Relaxed structures: Pm-3m YPt3(110) on Ia-3 Sc2O3(110)

6 cells of YPt3(110) on 2 of Sc2O3(110), with [1-12] along [001]; the film is strained by −1.7% and −1.7% in the plane and +1.8% along its normal. The learned potential PET-MAD placed the film on the substrate, for up to three pairs of terminations. DFT then relaxed up to 6 Å on each side of the interface, with the rest of the substrate held and the rest of the film rigid, and the same atoms of each slab alone.

The strained slab of Pm-3m YPt3(110) alone (72 Pt and 24 Y atoms), relaxed in r2SCAN+rVV10:
96
Lattice="5.6819 8.0354 0 -11.3638 8.0354 0 0 0 24" pbc="T T F"
Pt -2.46 1.979 6.915
Pt 1.328 3.319 6.915
Pt -3.439 4.734 6.914
Pt -8.142 5.997 6.915
Pt 0.349 6.073 6.915
Pt -4.354 7.337 6.915
Pt 4.137 7.412 6.915
Pt -0.567 8.676 6.915
Pt -9.121 8.752 6.915
Pt -5.333 10.091 6.915
Pt -1.545 11.43 6.915
Pt -6.248 12.694 6.916
Y -1.056 4.026 8.177
Y 2.732 5.365 8.177
Y -6.738 8.044 8.177
Y -2.95 9.383 8.177
Y 0.838 10.722 8.176
Y -4.843 14.74 8.177
Pt -0.109 1.348 8.294
Pt -5.791 5.365 8.294
Pt -2.003 6.705 8.294
Pt 1.785 8.044 8.294
Pt -7.685 10.722 8.294
Pt -3.897 12.062 8.294
Pt -2.477 2.018 9.731
Pt 1.311 3.357 9.731
Pt -3.423 4.694 9.73
Pt -8.159 6.036 9.731
Pt 0.365 6.033 9.731
Pt -4.371 7.375 9.731
Pt 4.154 7.372 9.73
Pt -9.104 8.712 9.73
Pt -0.583 8.714 9.731
Pt -5.316 10.051 9.731
Pt -1.528 11.39 9.73
Pt -6.265 12.732 9.732
Y -0.108 1.346 11.199
Pt -1.055 4.025 11.152
Y -5.79 5.364 11.199
Pt 2.733 5.364 11.152
Y -2.002 6.703 11.199
Pt -6.737 8.043 11.152
Y 1.785 8.043 11.199
Pt -2.949 9.382 11.152
Y -7.684 10.721 11.199
Pt 0.839 10.721 11.152
Y -3.896 12.06 11.198
Pt -4.843 14.738 11.152
Pt -2.473 2.009 12.634
Pt 1.315 3.348 12.634
Pt -3.425 4.701 12.634
Pt -8.155 6.027 12.634
Pt 0.363 6.04 12.634
Pt -4.367 7.366 12.634
Pt 4.15 7.379 12.634
Pt -9.107 8.718 12.634
Pt -0.579 8.705 12.634
Pt -5.319 10.057 12.634
Pt -1.531 11.397 12.634
Pt -6.261 12.723 12.634
Y -1.055 4.025 14.071
Y 2.733 5.364 14.071
Y -6.737 8.043 14.071
Y -2.949 9.382 14.071
Y 0.839 10.721 14.071
Y -4.843 14.739 14.071
Pt -0.108 1.348 14.18
Pt -5.79 5.365 14.18
Pt -2.002 6.705 14.18
Pt 1.786 8.044 14.18
Pt -7.684 10.722 14.18
Pt -3.896 12.061 14.18
Pt -2.466 1.995 15.68
Pt 1.322 3.334 15.68
Pt -3.43 4.722 15.678
Pt -8.148 6.013 15.68
Pt 0.358 6.061 15.678
Pt -4.36 7.352 15.68
Pt 4.146 7.401 15.678
Pt -9.112 8.74 15.678
Pt -0.572 8.691 15.68
Pt -5.324 10.079 15.678
Pt -1.536 11.418 15.678
Pt -6.254 12.709 15.68
Pt -1.052 4.029 16.847
Pt 2.736 5.368 16.847
Pt -6.734 8.047 16.847
Pt -2.946 9.386 16.847
Pt 0.842 10.725 16.847
Pt -4.84 14.743 16.847
Y -0.105 1.349 17.09
Y -5.787 5.366 17.09
Y -1.998 6.705 17.09
Y 1.789 8.045 17.09
Y -7.68 10.723 17.09
Y -3.892 12.062 17.09

The interface (144 O, 72 Pt, 96 Sc and 24 Y atoms), relaxed in r2SCAN+rVV10:
336
Lattice="5.6819 8.0354 0 -11.3638 8.0354 0 0 0 44.8" pbc="T T F"
O 0.885 1.275 6.686
O -8.208 6.831 6.681
O 0.315 6.831 6.681
O -1.956 9.31 6.686
Sc -3.897 2.942 6.802
O -4.955 4.7 6.843
O -6.112 9.026 6.771
O 2.411 9.026 6.771
Sc -6.738 10.978 6.802
O -7.796 12.736 6.843
Sc -1.196 1.28 6.987
O -1.998 3.292 6.999
Sc -6.881 5.369 6.964
Sc 1.642 5.369 6.964
O -3.697 7.355 7.043
O 4.826 7.355 7.043
Sc -4.037 9.315 6.987
O -4.838 11.327 6.999
Sc -10.138 7.319 7.131
Sc -1.615 7.319 7.131
O 0.819 4.048 8.166
Sc -7.284 8.191 8.185
Sc 1.239 8.191 8.185
O -2.022 12.084 8.166
O -7.834 10.309 8.325
O 0.689 10.309 8.325
Sc -4.203 6.022 8.425
Sc -7.044 14.057 8.425
Sc 1.431 2.044 8.489
O -2.148 5.714 8.475
Sc -1.41 10.079 8.489
O -4.989 13.749 8.475
O -6.322 6.366 8.592
O 2.201 6.366 8.592
Sc -1.215 3.912 8.786
O -9.348 8.085 8.845
O -0.825 8.085 8.845
Sc -4.056 11.947 8.786
O -0.637 1.825 8.854
O -3.478 9.86 8.854
Sc -6.876 4.875 10.057
Sc 1.647 4.875 10.057
O -3.662 7.302 10.104
O 4.861 7.302 10.104
O -6.51 8.752 10.087
O 2.013 8.752 10.087
O -4.745 4.79 10.174
O -7.586 12.826 10.174
Sc -1.639 6.75 10.274
Sc -7.302 10.771 10.3
Sc 1.221 10.771 10.3
Sc -4.48 14.786 10.274
O 1.902 2.85 10.433
O -2.433 3.157 10.357
O -0.4 5.02 10.432
O -0.94 10.886 10.433
O -5.274 11.193 10.357
O -3.241 13.055 10.432
Sc -4.477 9.169 10.524
Sc 4.046 9.169 10.524
O -6.621 5.987 11.743
O 1.902 5.987 11.743
Sc -4.464 6.17 11.743
Sc 4.059 6.17 11.743
O -9.194 7.935 11.669
O -0.671 7.935 11.669
O -0.413 2.155 11.917
O -3.254 10.191 11.917
Sc -1.421 4.018 11.991
Sc -7.102 8.035 11.991
Sc 1.42 8.035 11.991
Sc -4.261 12.053 11.991
O -2.428 5.88 12.065
O -5.269 13.916 12.065
Sc -9.741 9.901 12.239
Sc -1.218 9.901 12.239
O -7.584 10.084 12.239
O 0.939 10.084 12.239
O -5.011 8.136 12.313
O 3.512 8.136 12.313
Sc -9.741 6.888 13.482
Sc -1.218 6.888 13.482
O -2.428 3.023 13.567
O -0.413 4.885 13.641
O -4.743 5.217 13.572
O -5.269 11.058 13.567
O -3.254 12.921 13.641
O -7.584 13.253 13.572
Sc -1.218 1.291 13.731
Sc -6.9 5.309 13.731
Sc 1.623 5.309 13.731
Sc -4.059 9.327 13.731
O 1.902 3.248 13.821
O -0.939 11.283 13.821
O -7.705 7.311 13.889
O 0.818 7.311 13.889
O -10.546 8.762 13.894
O -2.023 8.762 13.894
Sc -4.464 3.157 13.979
Sc -7.305 11.192 13.979
O -4.864 8.032 15.148
O 3.659 8.032 15.148
Sc -1.623 4.161 15.222
O -2.17 6.255 15.222
Sc -4.464 12.197 15.222
O -5.011 14.29 15.222
O -7.852 9.715 15.397
O 0.671 9.715 15.397
Sc 1.42 2.009 15.47
O -0.671 2.338 15.544
Sc -4.261 6.027 15.47
Sc 4.261 6.027 15.47
Sc -1.421 10.044 15.47
O -3.512 10.374 15.544
O -6.353 5.798 15.719
O 2.17 5.798 15.719
Sc -6.9 7.892 15.719
Sc 1.623 7.892 15.719
O -3.659 4.021 15.793
O -6.5 12.056 15.793
Sc -1.218 0.861 16.962
O 2.023 3.291 17.046
Sc -4.059 8.896 16.962
O -0.818 11.326 17.046
O -0.818 4.742 17.052
O -10.425 8.805 17.12
O -1.902 8.805 17.12
O -3.659 12.777 17.052
Sc -1.623 6.744 17.21
Sc -7.305 10.762 17.21
Sc 1.218 10.762 17.21
Sc -4.464 14.78 17.21
O -8.11 7.168 17.3
O 0.413 7.168 17.3
O -3.78 6.836 17.369
O 4.743 6.836 17.369
O -6.095 9.03 17.374
O 2.428 9.03 17.374
Sc -7.305 5.165 17.458
Sc 1.218 5.165 17.458
O -3.512 3.917 18.628
O -6.353 11.952 18.628
O -0.939 1.969 18.701
Sc 1.218 2.152 18.701
O -3.78 10.005 18.701
Sc -1.623 10.188 18.701
Sc -1.421 4.018 18.95
O -6.095 6.173 18.876
O 2.428 6.173 18.876
Sc -7.102 8.035 18.95
Sc 1.42 8.035 18.95
Sc -4.261 12.053 18.95
O -8.11 9.898 19.023
O 0.413 9.898 19.023
Sc -4.059 5.883 19.198
O -1.902 6.066 19.198
Sc -6.9 13.919 19.198
O -4.743 14.101 19.198
O 0.671 4.119 19.272
O -2.17 12.154 19.272
Sc -4.059 2.87 20.441
Sc -6.9 10.905 20.441
O -8.11 7.04 20.526
O 0.413 7.04 20.526
O -10.425 9.235 20.531
O -1.902 9.235 20.531
O -6.095 8.903 20.6
O 2.428 8.903 20.6
Sc -1.218 1.291 20.689
Sc -6.9 5.309 20.689
Sc 1.623 5.309 20.689
Sc -4.059 9.327 20.689
O -2.023 3.294 20.848
O -3.78 7.266 20.779
O 4.743 7.266 20.779
O -4.864 11.329 20.848
O -4.864 4.745 20.853
Sc -10.146 7.174 20.938
Sc -1.623 7.174 20.938
O -7.705 12.78 20.853
O 0.811 4.036 22.096
O -2.046 12.073 22.088
Sc -7.314 8.178 22.191
Sc 1.201 8.185 22.174
O -7.828 10.263 22.175
O 0.676 10.273 22.154
Sc 1.428 2.019 22.375
O -2.164 5.681 22.357
Sc -4.262 6.031 22.411
Sc -1.423 10.058 22.36
O -5.006 13.72 22.358
Sc -7.097 14.064 22.409
O -6.352 6.364 22.497
O 2.173 6.368 22.499
O -0.664 1.796 22.669
Sc -1.198 3.859 22.667
O -9.36 8.037 22.739
O -0.847 8.038 22.73
O -3.515 9.812 22.685
Sc -4.052 11.886 22.672
Sc -6.877 4.9 23.924
Sc 1.668 4.896 23.93
O -4.745 4.801 24.02
O -3.655 7.326 24.028
O 4.876 7.349 24.005
O -6.511 8.735 24.049
O 2.002 8.787 23.986
O -7.577 12.837 24.025
Sc 1.232 10.804 24.148
O 1.916 2.839 24.226
Sc -1.625 6.679 24.177
Sc -7.29 10.79 24.162
O -0.929 10.888 24.195
Sc -4.454 14.722 24.189
O -2.382 3.153 24.314
O -5.242 11.16 24.295
Sc -1.653 1.179 24.443
O -0.375 4.968 24.366
O -3.236 13.004 24.356
Sc -4.495 9.175 24.484
O -0.635 7.843 25.45
O -9.141 7.83 25.491
Sc -4.47 6.237 25.602
Sc 4.049 6.304 25.572
O -6.531 5.998 25.667
O 2.006 6.021 25.651
O -0.349 2.146 25.815
O -2.559 5.59 25.817
Sc -9.732 9.685 25.826
Sc -1.217 9.688 25.759
O -3.184 10.191 25.792
O -5.433 13.649 25.831
Sc -1.288 4.005 25.893
Sc -7.108 7.989 25.939
Sc 1.396 8.008 25.856
Sc -4.188 12.027 25.883
O -7.698 10.056 26.044
O 0.788 10.103 26.037
O 3.412 8.257 26.166
O -5.046 8.181 26.293
Pt -5.957 5.638 27.878
Pt -2.741 5.72 27.9
Pt 2.701 5.738 27.913
Pt -2.839 9.929 27.926
Pt -5.69 9.969 27.919
Pt -2.895 13.587 27.914
Pt -5.737 13.692 27.912
Pt -0.082 1.734 27.97
Pt -0.06 5.752 27.957
Pt 2.977 9.505 27.973
Pt 0.105 9.697 28.027
Pt -8.33 9.833 28.073
Y -4.336 7.766 28.93
Y -4.243 3.738 29.189
Y -9.93 7.698 29.152
Pt -1.457 3.706 29.336
Y 1.373 3.725 29.272
Pt -7.127 7.725 29.336
Pt -1.451 7.793 29.335
Pt 4.279 7.633 29.392
Y 1.409 7.687 29.42
Pt -1.417 11.717 29.41
Pt -7.093 11.833 29.399
Y -4.273 11.785 29.436
Pt 0.007 1.661 30.709
Pt -5.668 5.745 30.662
Pt -2.902 5.78 30.652
Pt -8.57 9.734 30.742
Pt -2.885 9.705 30.724
Pt 2.822 9.768 30.747
Pt -0.056 5.708 30.802
Pt 2.807 5.679 30.788
Pt -5.702 9.715 30.766
Pt 0.005 9.765 30.776
Pt -5.667 13.797 30.78
Pt -2.833 13.791 30.813
Pt -4.285 7.722 32.145
Pt -4.282 3.748 32.184
Y -1.454 3.717 32.231
Pt 1.391 3.691 32.21
Pt -9.961 7.742 32.197
Y -7.11 7.734 32.25
Y -1.453 7.735 32.233
Pt 1.398 7.74 32.239
Y -1.431 11.757 32.247
Y 4.236 7.739 32.251
Y -7.116 11.74 32.253
Pt -4.276 11.745 32.252
Pt -0.027 1.708 33.681
Pt -5.709 5.726 33.681
Pt -2.853 5.725 33.681
Pt -0.027 5.725 33.681
Pt 2.828 5.725 33.681
Pt -8.535 9.742 33.681
Pt -5.709 9.743 33.681
Pt -2.853 9.742 33.681
Pt -0.027 9.743 33.681
Pt 2.828 9.742 33.681
Pt -5.709 13.761 33.681
Pt -2.853 13.76 33.681
Y -4.281 3.717 35.118
Y 1.401 3.717 35.118
Y -9.963 7.735 35.118
Y -4.281 7.735 35.118
Y 1.401 7.735 35.118
Y -4.281 11.752 35.118
Pt -1.439 3.717 35.227
Pt -7.121 7.734 35.227
Pt -1.439 7.734 35.227
Pt 4.243 7.734 35.227
Pt -7.12 11.752 35.227
Pt -1.439 11.752 35.227
Pt -0.042 1.71 36.727
Pt -5.724 5.727 36.727
Pt -2.832 5.727 36.725
Pt -0.042 5.727 36.727
Pt 2.85 5.727 36.725
Pt -8.513 9.745 36.725
Pt -5.724 9.745 36.727
Pt -2.832 9.745 36.725
Pt -0.042 9.745 36.727
Pt 2.85 9.745 36.725
Pt -5.724 13.763 36.727
Pt -2.832 13.763 36.725
Pt -4.278 3.721 37.894
Pt 1.404 3.721 37.894
Pt -9.96 7.738 37.894
Pt -4.278 7.738 37.894
Pt 1.404 7.738 37.894
Pt -4.278 11.756 37.894
Y -1.439 3.721 38.136
Y -7.121 7.738 38.136
Y -1.439 7.738 38.136
Y 4.243 7.738 38.136
Y -7.121 11.756 38.136
Y -1.439 11.756 38.136

The interface (144 O, 72 Pt, 96 Sc and 24 Y atoms), relaxed in r2SCAN+rVV10:
336
Lattice="5.6819 8.0354 0 -11.3638 8.0354 0 0 0 46.08" pbc="T T F"
O -0.845 1.969 6.942
O -3.457 3.939 6.861
O -3.686 10.005 6.942
O -6.298 11.974 6.861
Sc 1.154 2.233 7.115
O -5.919 6.439 7.076
O 2.603 6.439 7.076
O -8.202 9.745 7.094
O 0.32 9.745 7.094
Sc -1.688 10.268 7.115
Sc -1.477 3.997 7.284
Sc -7.118 8.003 7.297
Sc 1.405 8.003 7.297
Sc -4.318 12.033 7.284
O 0.702 4.106 7.423
Sc -4.03 5.791 7.449
O -1.932 6.009 7.444
O -2.139 12.142 7.423
Sc -6.871 13.826 7.449
O -4.773 14.044 7.444
Sc -6.973 10.88 8.454
Sc 1.55 10.88 8.454
O -8.107 7.025 8.689
O 0.416 7.025 8.689
O -6.138 8.913 8.747
O 2.385 8.913 8.747
Sc -1.226 1.265 8.847
Sc -6.882 5.304 8.764
Sc 1.641 5.304 8.764
O -10.431 9.222 8.77
O -1.908 9.222 8.77
Sc -4.067 9.301 8.847
O -4.878 4.728 8.993
O -3.774 7.262 9.007
O 4.749 7.262 9.007
O -7.719 12.763 8.993
O -2.062 3.25 9.051
Sc -1.66 7.117 9.097
O -4.903 11.286 9.051
Sc -4.501 15.153 9.097
O 0.826 4.019 10.254
O -7.861 10.264 10.328
O 0.662 10.264 10.328
O -2.015 12.054 10.254
Sc -7.327 8.178 10.39
Sc 1.195 8.178 10.39
O -2.176 5.679 10.537
O -5.017 13.715 10.537
Sc 1.421 2.01 10.628
Sc -4.273 6.023 10.612
Sc 4.25 6.023 10.612
Sc -1.42 10.045 10.628
O -6.356 6.352 10.652
O 2.167 6.352 10.652
O -0.673 1.783 10.853
Sc -1.213 3.865 10.851
O -9.325 8.019 10.923
O -0.803 8.019 10.923
O -3.514 9.818 10.853
Sc -4.054 11.9 10.851
Sc -6.9 4.879 12.075
Sc 1.623 4.879 12.075
O -4.743 4.787 12.233
O -3.659 7.308 12.159
O 4.864 7.308 12.159
O -6.5 8.759 12.165
O 2.023 8.759 12.165
O -7.584 12.823 12.233
Sc -1.623 6.744 12.323
Sc -7.305 10.762 12.323
Sc 1.218 10.762 12.323
Sc -4.464 14.78 12.323
O -2.428 3.15 12.413
O -5.269 11.186 12.413
O 1.902 2.818 12.481
O -0.413 5.013 12.487
O -0.939 10.853 12.481
O -3.254 13.048 12.487
Sc -1.623 1.148 12.571
Sc -4.464 9.183 12.571
O -9.194 7.935 13.741
O -0.671 7.935 13.741
O -6.621 5.987 13.814
O 1.902 5.987 13.814
Sc -4.464 6.17 13.814
Sc 4.059 6.17 13.814
O -0.413 2.155 13.989
O -3.254 10.191 13.989
Sc -1.421 4.018 14.063
O -2.428 5.88 14.136
Sc -7.102 8.035 14.063
Sc 1.42 8.035 14.063
Sc -4.261 12.053 14.063
O -5.269 13.916 14.136
Sc -9.741 9.901 14.311
Sc -1.218 9.901 14.311
O -7.584 10.084 14.311
O 0.939 10.084 14.311
O -5.011 8.136 14.385
O 3.512 8.136 14.385
O -2.428 3.023 15.639
O -4.743 5.217 15.644
Sc -9.741 6.888 15.554
Sc -1.218 6.888 15.554
O -5.269 11.058 15.639
O -7.584 13.253 15.644
O -0.413 4.885 15.713
O -3.254 12.921 15.713
Sc -1.218 1.291 15.803
Sc -6.9 5.309 15.803
Sc 1.623 5.309 15.803
Sc -4.059 9.327 15.803
O 1.902 3.248 15.892
O -0.939 11.283 15.892
O -7.705 7.311 15.961
O 0.818 7.311 15.961
O -10.546 8.762 15.966
O -2.023 8.762 15.966
Sc -4.464 3.157 16.051
Sc -7.305 11.192 16.051
O -4.864 8.032 17.22
O 3.659 8.032 17.22
Sc -1.623 4.161 17.294
O -2.17 6.255 17.294
Sc -4.464 12.197 17.294
O -5.011 14.29 17.294
Sc 1.42 2.009 17.542
Sc -4.261 6.027 17.542
Sc 4.261 6.027 17.542
O -7.852 9.715 17.468
O 0.671 9.715 17.468
Sc -1.421 10.044 17.542
O -0.671 2.338 17.616
O -3.512 10.374 17.616
O -6.353 5.798 17.791
O 2.17 5.798 17.791
Sc -6.9 7.892 17.791
Sc 1.623 7.892 17.791
O -3.659 4.021 17.864
O -6.5 12.056 17.864
Sc -1.218 0.861 19.034
Sc -4.059 8.896 19.034
O 2.023 3.291 19.118
O -0.818 4.742 19.123
O -0.818 11.326 19.118
O -3.659 12.777 19.123
O -10.425 8.805 19.192
O -1.902 8.805 19.192
Sc -1.623 6.744 19.282
Sc -7.305 10.762 19.282
Sc 1.218 10.762 19.282
Sc -4.464 14.78 19.282
O -3.78 6.836 19.44
O 4.743 6.836 19.44
O -8.11 7.168 19.372
O 0.413 7.168 19.372
O -6.095 9.03 19.445
O 2.428 9.03 19.445
Sc -7.305 5.165 19.53
Sc 1.218 5.165 19.53
O -3.512 3.917 20.7
O -6.353 11.952 20.7
O -0.939 1.969 20.773
Sc 1.218 2.152 20.773
O -3.78 10.005 20.773
Sc -1.623 10.188 20.773
O -6.095 6.173 20.948
O 2.428 6.173 20.948
Sc -1.421 4.018 21.022
Sc -7.102 8.035 21.022
Sc 1.42 8.035 21.022
Sc -4.261 12.053 21.022
O -8.11 9.898 21.095
O 0.413 9.898 21.095
O 0.671 4.119 21.344
Sc -4.059 5.883 21.27
O -1.902 6.066 21.27
O -2.17 12.154 21.344
Sc -6.9 13.919 21.27
O -4.743 14.101 21.27
Sc -4.028 2.851 22.518
Sc -6.918 10.905 22.493
O -8.107 7.034 22.56
O 0.411 7.039 22.622
O -6.083 8.908 22.606
O -10.396 9.233 22.612
O -1.916 9.222 22.578
Sc -1.194 1.27 22.715
Sc -6.926 5.325 22.729
O 2.43 8.9 22.702
Sc 1.631 5.285 22.78
O 4.751 7.264 22.804
Sc -4.082 9.352 22.778
O -2 3.311 22.898
O -4.863 4.75 22.923
O -3.796 7.276 22.85
O -4.875 11.343 22.948
O -7.733 12.767 22.869
Sc -10.147 7.183 22.977
Sc -1.64 7.189 22.962
O 0.964 3.936 24.25
Sc -7.245 8.171 24.21
O -7.865 10.209 24.21
O 0.672 10.26 24.224
O -2.062 12.084 24.185
Sc 1.202 8.157 24.291
O -2.239 5.726 24.419
Sc -4.344 5.988 24.438
O -5.013 13.784 24.41
O -6.384 6.328 24.529
Sc -1.428 10.055 24.457
Sc -7.119 13.995 24.495
O 2.173 6.374 24.602
Sc -9.918 9.992 24.588
O -0.651 1.748 24.651
Sc -1.202 3.842 24.758
O -9.277 8.004 24.813
O -0.82 8.06 24.795
O -3.473 9.832 24.751
Sc -4.083 11.981 24.789
O -6.077 8.848 25.707
O -7.553 12.594 25.84
Sc -1.302 12.876 25.923
O -2.482 3.009 26.038
O -4.837 4.797 25.981
Sc 1.774 4.819 26.024
Sc -1.531 6.708 26.048
O 4.742 7.257 25.997
Sc -7.095 10.66 26.092
O -0.28 5.08 26.187
Sc 3.895 9.115 26.185
Sc 1.192 10.787 26.191
Sc -4.537 14.923 26.167
O 1.761 8.78 26.324
O -0.952 10.835 26.27
O -5.107 11.291 26.427
O -3.305 13.296 26.415
Sc -4.335 9.248 26.527
O -9.215 10.808 26.638
O -3.199 7.531 26.772
Pt -10.306 9.212 27.558
Pt -4.169 4.958 27.97
Pt -0.187 5.806 28.149
Pt 3.885 7.178 28.055
Pt -1.793 11.077 28.154
Y -4.376 12.358 28.307
Y 1.238 8.274 28.578
Pt -6.22 9.134 28.614
Pt -8.352 7.841 28.741
Y -2.74 7.213 29.01
Y -8.449 10.99 29.071
Pt -5.15 15.055 29.1
Pt 0.531 10.891 29.232
Y -0.888 1.762 29.331
Pt 2.172 5.614 29.303
Y -6.498 5.804 29.268
Pt -1.932 4.353 29.428
Pt -3.726 9.788 29.357
Pt -6.749 13.131 30.43
Pt -1.136 9.105 30.507
Pt 0.623 3.75 30.642
Pt -0.303 6.484 30.633
Pt 3.434 7.696 30.634
Pt -4.145 5.148 30.703
Pt -4.999 7.774 30.749
Pt -9.835 9.118 30.731
Pt -5.96 10.569 30.721
Pt -2.258 11.748 30.651
Pt -3.163 2.281 30.806
Pt -3.214 14.295 30.767
Pt -6.49 5.743 32.139
Pt -2.625 7.13 32.102
Y -7.424 8.434 32.061
Pt 1.077 8.395 32.105
Pt -8.343 11.127 32.077
Pt -4.599 12.435 32.141
Pt -0.797 1.723 32.18
Y -1.738 4.423 32.2
Y 2.08 5.723 32.175
Y -3.591 9.762 32.228
Y 0.134 11.091 32.175
Y -5.561 15.099 32.174
Pt -3.158 2.391 33.625
Pt 0.63 3.73 33.625
Pt -4.104 5.07 33.624
Pt -8.839 6.409 33.625
Pt -0.316 6.409 33.624
Pt -5.052 7.748 33.625
Pt 3.472 7.749 33.624
Pt -9.786 9.088 33.624
Pt -1.264 9.087 33.625
Pt -5.998 10.427 33.624
Pt -2.21 11.766 33.624
Pt -6.945 13.105 33.625
Y -0.793 1.732 35.05
Y -6.475 5.749 35.05
Y -2.687 7.088 35.05
Y 1.101 8.428 35.05
Y -8.369 11.106 35.05
Y -4.581 12.445 35.05
Pt -1.745 4.423 35.149
Pt 2.043 5.762 35.149
Pt -7.427 8.441 35.149
Pt -3.639 9.78 35.149
Pt 0.149 11.119 35.149
Pt -5.533 15.137 35.149
Pt -3.165 2.416 36.554
Pt 0.623 3.755 36.554
Pt -4.091 5.039 36.587
Pt -8.847 6.434 36.554
Pt -0.303 6.378 36.587
Pt 3.485 7.717 36.587
Pt -5.059 7.773 36.554
Pt -9.773 9.056 36.587
Pt -1.271 9.112 36.554
Pt -5.985 10.396 36.587
Pt -2.197 11.735 36.587
Pt -6.953 13.13 36.554
Pt -0.758 1.636 37.897
Pt -6.44 5.653 37.897
Pt -2.652 6.993 37.897
Pt 1.136 8.332 37.897
Pt -8.334 11.01 37.897
Pt -4.546 12.35 37.897
Y -1.728 4.379 38.218
Y 2.059 5.718 38.218
Y -7.41 8.396 38.218
Y -3.622 9.736 38.218
Y 0.166 11.075 38.218
Y -5.516 15.093 38.218
Pt 0.776 3.326 39.241
Pt -4.906 7.344 39.241
Pt -1.118 8.683 39.241
Pt 2.67 10.022 39.241
Pt -6.8 12.701 39.241
Pt -3.012 14.04 39.241

The strained slab of Pm-3m YPt3(110) alone (72 Pt and 24 Y atoms), relaxed in r2SCAN+rVV10:
96
Lattice="5.6819 8.0354 0 -11.3638 8.0354 0 0 0 25.6" pbc="T T F"
Pt -10.96 8.274 6.788
Pt 3.686 7.316 7.62
Pt -4.057 4.753 7.677
Pt -0.187 5.956 7.67
Pt -2.085 11.336 7.711
Pt -8.752 8.026 8.192
Pt -6.294 8.737 8.369
Y -0.844 1.708 8.686
Y -6.552 5.852 8.708
Y -2.687 7.062 8.655
Y 1.117 8.364 8.652
Y -4.527 12.391 8.7
Y -8.379 10.894 8.782
Pt 2.111 5.594 8.932
Pt -3.724 9.643 8.945
Pt -1.767 4.307 9.006
Pt 0.186 11.003 9.008
Pt -5.49 14.927 8.976
Pt -3.169 2.31 10.309
Pt 0.629 3.646 10.26
Pt -4.13 5.045 10.342
Pt -0.319 6.378 10.3
Pt 3.444 7.695 10.299
Pt -1.242 9.025 10.257
Pt -5.986 10.466 10.322
Pt -2.222 11.743 10.33
Pt -6.941 13.016 10.283
Pt -8.897 6.324 10.357
Pt -4.964 7.681 10.379
Pt -9.866 9.042 10.359
Pt -0.823 1.696 11.74
Pt -6.501 5.736 11.728
Pt -2.661 7.055 11.741
Y -7.424 8.396 11.709
Pt 1.086 8.388 11.721
Pt -8.388 11.066 11.727
Y -1.746 4.362 11.836
Y 2.035 5.695 11.806
Y -3.616 9.727 11.834
Y 0.142 11.059 11.843
Pt -4.6 12.395 11.759
Y -5.569 15.065 11.857
Pt -3.172 2.354 13.252
Pt 0.616 3.694 13.252
Pt -4.119 5.034 13.251
Pt -8.854 6.372 13.252
Pt -0.331 6.373 13.251
Pt -5.066 7.711 13.252
Pt 3.457 7.712 13.251
Pt -9.801 9.051 13.251
Pt -1.278 9.051 13.252
Pt -6.013 10.39 13.251
Pt -2.225 11.73 13.251
Pt -6.96 13.068 13.252
Y -0.808 1.695 14.677
Y -6.49 5.713 14.677
Y -2.701 7.052 14.677
Y 1.086 8.391 14.677
Y -8.383 11.069 14.677
Y -4.596 12.409 14.677
Pt -1.759 4.386 14.776
Pt 2.029 5.725 14.776
Pt -7.441 8.404 14.776
Pt -3.653 9.743 14.776
Pt 0.134 11.082 14.776
Pt -5.547 15.1 14.776
Pt -3.18 2.38 16.181
Pt 0.608 3.719 16.181
Pt -4.106 5.002 16.215
Pt -0.318 6.341 16.215
Pt -8.862 6.397 16.181
Pt -5.074 7.736 16.181
Pt 3.47 7.681 16.215
Pt -9.788 9.02 16.215
Pt -1.286 9.076 16.181
Pt -6 10.359 16.215
Pt -2.212 11.698 16.215
Pt -6.968 13.093 16.181
Pt -0.773 1.599 17.525
Pt -6.455 5.617 17.525
Pt -2.667 6.956 17.525
Pt 1.121 8.295 17.525
Pt -8.349 10.974 17.525
Pt -4.561 12.313 17.525
Y -1.743 4.342 17.845
Y 2.045 5.681 17.845
Y -7.425 8.36 17.845
Y -3.637 9.699 17.845
Y 0.151 11.038 17.845
Y -5.531 15.056 17.845
Pt 0.761 3.289 18.868
Pt -4.921 7.307 18.868
Pt -1.133 8.646 18.868
Pt 2.655 9.986 18.868
Pt -6.815 12.664 18.868
Pt -3.027 14.003 18.868
